Relaxed surfaces of BaSrSb3 (Pnna)

Miller indices refer to the conventional cell with roughly a = 15.4 Å, b = 6.8 Å, c = 6.7 Å. A slab's termination, or an adsorbate's site, needn't be the most stable one. Unless it was free, the lattice is the bulk crystal's, which may come from another functional.

A (101) slab with H added as an adsorbate (Ba8HSb24Sr8), relaxed in RPBE with the first 30 atoms held:
41
Lattice="6.9292 0 0 0 17.0526 0 0 0 26.9812" pbc="T T F"
Sb 3.636 5.024 6.505
Sb 6.758 13.55 6.505
Sr 5.218 2.109 7.709
Sr 5.176 10.635 7.709
Sb 1.884 3.054 7.842
Ba 0.085 6.11 7.767
Sb 3.471 7.633 7.764
Sb 1.58 11.581 7.842
Ba 3.38 14.636 7.767
Sb 6.923 16.159 7.764
Sb 5.197 8.201 10.233
Sb 5.197 16.728 10.233
Sb 6.656 3.47 10.392
Sb 3.738 11.996 10.392
Ba 3.465 5.041 10.463
Ba 0 13.567 10.463
Sr 1.732 0.695 10.679
Sr 1.732 9.221 10.679
Sb 0.273 6.159 11.569
Sb 3.191 14.685 11.569
Sb 3.738 2.367 12.913
Sb 6.656 10.894 12.913
Sr 5.197 7.832 13.802
Sr 5.197 16.358 13.802
Ba 0 3.485 14.018
Ba 3.465 12.012 14.018
Sb 3.191 5.056 14.089
Sb 0.273 13.583 14.089
Sb 1.732 0.325 14.248
Sb 1.732 8.851 14.248
Sb 5.416 14.081 16.371
Sb 5.302 5.458 16.581
Sb 6.921 0.876 16.731
Ba 3.551 2.418 16.713
Sb 3.462 9.363 16.723
Ba 6.809 10.872 16.731
Sr 1.863 14.931 16.717
Sr 1.731 6.412 16.763
Sb 0.192 3.496 17.944
Sb 2.992 11.867 18.122
H 1.563 11.17 18.956

A (101) slab with H added as an adsorbate (Ba8HSb24Sr8), relaxed in RPBE with the first 30 atoms held:
41
Lattice="6.9292 0 0 0 17.0526 0 0 0 26.9812" pbc="T T F"
Sb 3.636 5.024 6.505
Sb 6.758 13.55 6.505
Sr 5.218 2.109 7.709
Sr 5.176 10.635 7.709
Sb 1.884 3.054 7.842
Ba 0.085 6.11 7.767
Sb 3.471 7.633 7.764
Sb 1.58 11.581 7.842
Ba 3.38 14.636 7.767
Sb 6.923 16.159 7.764
Sb 5.197 8.201 10.233
Sb 5.197 16.728 10.233
Sb 6.656 3.47 10.392
Sb 3.738 11.996 10.392
Ba 3.465 5.041 10.463
Ba 0 13.567 10.463
Sr 1.732 0.695 10.679
Sr 1.732 9.221 10.679
Sb 0.273 6.159 11.569
Sb 3.191 14.685 11.569
Sb 3.738 2.367 12.913
Sb 6.656 10.894 12.913
Sr 5.197 7.832 13.802
Sr 5.197 16.358 13.802
Ba 0 3.485 14.018
Ba 3.465 12.012 14.018
Sb 3.191 5.056 14.089
Sb 0.273 13.583 14.089
Sb 1.732 0.325 14.248
Sb 1.732 8.851 14.248
Sb 5.351 14.009 16.474
Sb 6.791 0.854 16.571
Sb 5.198 5.528 16.579
Sr 1.669 6.373 16.739
Sb 3.577 9.35 16.694
Ba 0.068 10.937 16.721
Ba 3.405 2.16 16.952
Sr 2.008 15.195 16.965
Sb 6.892 3.457 17.843
Sb 3.544 11.991 17.823
H 3.132 16.935 17.948

A (101) slab with H added as an adsorbate (Ba8HSb24Sr8), relaxed in RPBE with the first 30 atoms held:
41
Lattice="6.9292 0 0 0 17.0526 0 0 0 26.9812" pbc="T T F"
Sb 3.636 5.024 6.505
Sb 6.758 13.55 6.505
Sr 5.218 2.109 7.709
Sr 5.176 10.635 7.709
Sb 1.884 3.054 7.842
Ba 0.085 6.11 7.767
Sb 3.471 7.633 7.764
Sb 1.58 11.581 7.842
Ba 3.38 14.636 7.767
Sb 6.923 16.159 7.764
Sb 5.197 8.201 10.233
Sb 5.197 16.728 10.233
Sb 6.656 3.47 10.392
Sb 3.738 11.996 10.392
Ba 3.465 5.041 10.463
Ba 0 13.567 10.463
Sr 1.732 0.695 10.679
Sr 1.732 9.221 10.679
Sb 0.273 6.159 11.569
Sb 3.191 14.685 11.569
Sb 3.738 2.367 12.913
Sb 6.656 10.894 12.913
Sr 5.197 7.832 13.802
Sr 5.197 16.358 13.802
Ba 0 3.485 14.018
Ba 3.465 12.012 14.018
Sb 3.191 5.056 14.089
Sb 0.273 13.583 14.089
Sb 1.732 0.325 14.248
Sb 1.732 8.851 14.248
Sb 5.319 5.496 16.641
Sb 6.915 0.923 16.706
Ba 3.534 2.413 16.717
Sb 3.563 9.412 16.662
Ba 6.901 11.011 16.65
Sr 1.743 6.424 16.762
Sb 5.024 14.398 16.768
Sr 1.674 14.99 16.793
Sb 3.401 12.01 17.881
Sb 0.141 3.54 17.971
H 3.932 15.087 18.086

A (101) slab with H added as an adsorbate (Ba8HSb24Sr8), relaxed in RPBE with the first 30 atoms held:
41
Lattice="6.9292 0 0 0 17.0526 0 0 0 26.9812" pbc="T T F"
Sb 3.636 5.024 6.505
Sb 6.758 13.55 6.505
Sr 5.218 2.109 7.709
Sr 5.176 10.635 7.709
Sb 1.884 3.054 7.842
Ba 0.085 6.11 7.767
Sb 3.471 7.633 7.764
Sb 1.58 11.581 7.842
Ba 3.38 14.636 7.767
Sb 6.923 16.159 7.764
Sb 5.197 8.201 10.233
Sb 5.197 16.728 10.233
Sb 6.656 3.47 10.392
Sb 3.738 11.996 10.392
Ba 3.465 5.041 10.463
Ba 0 13.567 10.463
Sr 1.732 0.695 10.679
Sr 1.732 9.221 10.679
Sb 0.273 6.159 11.569
Sb 3.191 14.685 11.569
Sb 3.738 2.367 12.913
Sb 6.656 10.894 12.913
Sr 5.197 7.832 13.802
Sr 5.197 16.358 13.802
Ba 0 3.485 14.018
Ba 3.465 12.012 14.018
Sb 3.191 5.056 14.089
Sb 0.273 13.583 14.089
Sb 1.732 0.325 14.248
Sb 1.732 8.851 14.248
H 4.056 14.499 15.761
Ba 6.772 11.002 16.606
Sb 6.874 0.913 16.691
Ba 3.512 2.416 16.717
Sb 5.334 5.483 16.661
Sb 3.484 9.409 16.717
Sr 1.745 6.431 16.771
Sr 1.506 14.965 16.814
Sb 4.748 14.169 17.396
Sb 0.132 3.508 17.996
Sb 3.027 11.952 18.106

A (101) slab with NH2 added as an adsorbate (Ba8H2NSb24Sr8), relaxed in RPBE with the first 30 atoms held:
43
Lattice="6.9292 0 0 0 17.0526 0 0 0 26.9812" pbc="T T F"
Sb 3.636 5.024 6.505
Sb 6.758 13.55 6.505
Sr 5.218 2.109 7.709
Sr 5.176 10.635 7.709
Sb 1.884 3.054 7.842
Ba 0.085 6.11 7.767
Sb 3.471 7.633 7.764
Sb 1.58 11.581 7.842
Ba 3.38 14.636 7.767
Sb 6.923 16.159 7.764
Sb 5.197 8.201 10.233
Sb 5.197 16.728 10.233
Sb 6.656 3.47 10.392
Sb 3.738 11.996 10.392
Ba 3.465 5.041 10.463
Ba 0 13.567 10.463
Sr 1.732 0.695 10.679
Sr 1.732 9.221 10.679
Sb 0.273 6.159 11.569
Sb 3.191 14.685 11.569
Sb 3.738 2.367 12.913
Sb 6.656 10.894 12.913
Sr 5.197 7.832 13.802
Sr 5.197 16.358 13.802
Ba 0 3.485 14.018
Ba 3.465 12.012 14.018
Sb 3.191 5.056 14.089
Sb 0.273 13.583 14.089
Sb 1.732 0.325 14.248
Sb 1.732 8.851 14.248
Sb 5.339 13.99 16.483
Sb 6.77 0.866 16.557
Sb 5.18 5.549 16.572
Sr 1.656 6.382 16.728
Sb 3.572 9.341 16.695
Ba 0.058 10.931 16.718
Ba 3.394 2.143 17.009
Sr 2 15.199 17.019
Sb 6.873 3.473 17.835
Sb 3.527 11.975 17.836
N 3.091 16.924 18.458
H 3.988 16.624 18.859
H 2.518 0.108 19.279
